Relaxed crystal structures

NpZrB4 (P6/mmm), relaxed in r2SCAN:
{"group": "P6/mmm", "cell": {"a": 3.161, "c": 7.596}, "sites": [["Np", "1a", 0, 0, 0], ["Zr", "1b", 0, 0, 0.5], ["B", "4h", "1/3", "2/3", 0.2662]]}

U4ZrTi (Pmmm), relaxed in r2SCAN:
{"group": "Pmmm", "cell": {"a": 4.786, "b": 8.619, "c": 2.833}, "sites": [["Zr", "1a", 0, 0, 0], ["Ti", "1f", 0.5, 0.5, 0], ["U", "2n", 0, 0.3424, 0.5], ["U", "2p", 0.5, 0.1853, 0.5]]}

U4ZrTi (Pmmm), relaxed in PBE:
{"group": "Pmmm", "cell": {"a": 4.831, "b": 8.559, "c": 2.864}, "sites": [["Zr", "1a", 0, 0, 0], ["Ti", "1f", 0.5, 0.5, 0], ["U", "2n", 0, 0.3411, 0.5], ["U", "2p", 0.5, 0.1804, 0.5]]}

ZrTiCo4 (R-3m), relaxed in r2SCAN:
{"group": "R-3m", "cell": {"a": 4.821, "c": 23.658}, "sites": [["Zr", "6c", 0, 0, 0.3085], ["Ti", "6c", 0, 0, 0.1834], ["Co", "3a", 0, 0, 0], ["Co", "3b", 0, 0, 0.5], ["Co", "18h", 0.5014, 0.4986, 0.2479]]}

ZrTiCo4 (R-3m), relaxed in PBE:
{"group": "R-3m", "cell": {"a": 4.783, "c": 23.53}, "sites": [["Zr", "6c", 0, 0, 0.3076], ["Ti", "6c", 0, 0, 0.1821], ["Co", "3a", 0, 0, 0], ["Co", "3b", 0, 0, 0.5], ["Co", "18h", 0.5007, 0.4993, 0.2475]]}

Hf4ZrTi (P-6m2), relaxed in r2SCAN:
{"group": "P-6m2", "cell": {"a": 4.919, "c": 12.292}, "sites": [["Zr", "1c", "1/3", "2/3", 0], ["Zr", "1e", "2/3", "1/3", 0], ["Hf", "1d", "1/3", "2/3", 0.5], ["Hf", "1f", "2/3", "1/3", 0.5], ["Ti", "2h", "1/3", "2/3", 0.2503], ["Hf", "2i", "2/3", "1/3", 0.2505], ["Hf", "2g", 0, 0, 0.1287], ["Hf", "2g", 0, 0, 0.3748]]}

HfZrTi4 (P6/mmm), relaxed in r2SCAN:
{"group": "P6/mmm", "cell": {"a": 4.767, "c": 11.65}, "sites": [["Zr", "2c", "1/3", "2/3", 0], ["Ti", "4h", "1/3", "2/3", 0.2647], ["Ti", "2d", "1/3", "2/3", 0.5], ["Hf", "2e", 0, 0, 0.138], ["Ti", "2e", 0, 0, 0.3826]]}

HfZrTi4 (P6mm), relaxed in r2SCAN:
{"group": "P6mm", "cell": {"a": 4.744, "c": 17.645}, "sites": [["Zr", "2b", "1/3", "2/3", 0], ["Ti", "2b", "1/3", "2/3", 0.1752], ["Ti", "2b", "1/3", "2/3", 0.3455], ["Ti", "2b", "1/3", "2/3", 0.5014], ["Ti", "2b", "1/3", "2/3", 0.6576], ["Ti", "2b", "1/3", "2/3", 0.8248], ["Hf", "1a", 0, 0, 0.0915], ["Zr", "1a", 0, 0, 0.2604], ["Ti", "1a", 0, 0, 0.4241], ["Ti", "1a", 0, 0, 0.5788], ["Hf", "1a", 0, 0, 0.7412], ["Hf", "1a", 0, 0, 0.9089]]}

HfZrTi4 (P3m1), relaxed in r2SCAN:
{"group": "P3m1", "cell": {"a": 4.766, "c": 17.499}, "sites": [["Zr", "1b", "1/3", "2/3", 0.998], ["Zr", "1c", "2/3", "1/3", 0.0037], ["Zr", "1b", "1/3", "2/3", 0.1806], ["Ti", "1c", "2/3", "1/3", 0.1818], ["Ti", "1b", "1/3", "2/3", 0.3551], ["Ti", "1c", "2/3", "1/3", 0.3506], ["Ti", "1b", "1/3", "2/3", 0.5122], ["Ti", "1c", "2/3", "1/3", 0.5101], ["Ti", "1b", "1/3", "2/3", 0.669], ["Ti", "1c", "2/3", "1/3", 0.6686], ["Ti", "1b", "1/3", "2/3", 0.8235], ["Ti", "1c", "2/3", "1/3", 0.8261], ["Hf", "1a", 0, 0, 0.0927], ["Hf", "1a", 0, 0, 0.2687], ["Ti", "1a", 0, 0, 0.4331], ["Ti", "1a", 0, 0, 0.5895], ["Ti", "1a", 0, 0, 0.7461], ["Hf", "1a", 0, 0, 0.909]]}

Hf4ZrTi (P-6m2), relaxed in PBE:
{"group": "P-6m2", "cell": {"a": 4.93, "c": 12.328}, "sites": [["Zr", "1c", "1/3", "2/3", 0], ["Zr", "1e", "2/3", "1/3", 0], ["Hf", "1d", "1/3", "2/3", 0.5], ["Hf", "1f", "2/3", "1/3", 0.5], ["Ti", "2h", "1/3", "2/3", 0.2499], ["Hf", "2i", "2/3", "1/3", 0.2502], ["Hf", "2g", 0, 0, 0.1285], ["Hf", "2g", 0, 0, 0.3746]]}
